Relaxed structures: bilayer PtSeS

The layers stand free in vacuum.

One layer alone (1 Pt, 1 S and 1 Se atoms), relaxed in r2SCAN+rVV10:
3
Lattice="3.618 0 0 -1.809 3.1333 0 0 0 22.68" pbc="T T F"
Se 0 0 12.718
Pt 0 2.089 14.06
S 1.809 1.044 15.277
